Relaxed structures: Im-3m W(110) on Pm-3m HfRu(110)

2 cells of W(110) on 1 of HfRu(110), with [001] along [001]; the film is strained by +1.9% and +1.9% in the plane and −1.3% along its normal. The learned potential PET-MAD placed the film on the substrate, for up to three pairs of terminations. DFT then relaxed up to 6 Å on each side of the interface, with the rest of the substrate held and the rest of the film rigid, and the same atoms of each slab alone.

The interface (Hf6Ru6W12), relaxed in r2SCAN+rVV10:
24
Lattice="3.2194 0 0 0 4.553 0 0 0 38.4" pbc="T T F"
Hf 0.005 2.275 6.864
Ru 1.615 4.545 7.088
Ru 1.61 2.274 9.205
Hf 0.004 4.551 9.156
Ru 1.61 0 11.49
Hf 0 2.277 11.49
Hf 3.219 0 13.756
Ru 1.609 2.277 13.771
Ru 1.608 0 16.034
Hf 3.218 2.277 16.047
Hf 3.217 0.001 18.306
Ru 1.608 2.277 18.358
W 1.607 0.001 20.632
W 3.217 2.277 20.583
W 3.216 0.001 22.774
W 1.607 2.277 22.799
W 1.607 0.001 24.996
W 3.216 2.277 24.974
W 3.217 0.001 27.182
W 1.607 2.277 27.182
W 0 2.274 29.383
W 1.609 4.551 29.383
W 1.615 2.271 31.497
W 0.005 4.548 31.497

The strained slab of Im-3m W(110) alone (W12), relaxed in r2SCAN+rVV10:
12
Lattice="3.2194 0 0 0 4.553 0 0 0 24" pbc="T T F"
W 1.605 0.006 6.591
W 3.216 2.282 6.592
W 3.214 0.005 8.7
W 1.605 2.282 8.7
W 1.604 0.006 10.907
W 3.214 2.283 10.907
W 3.213 0.007 13.104
W 1.604 2.283 13.104
W 1.606 0.004 15.305
W 3.216 2.281 15.305
W 0.002 0.001 17.419
W 1.612 2.277 17.419
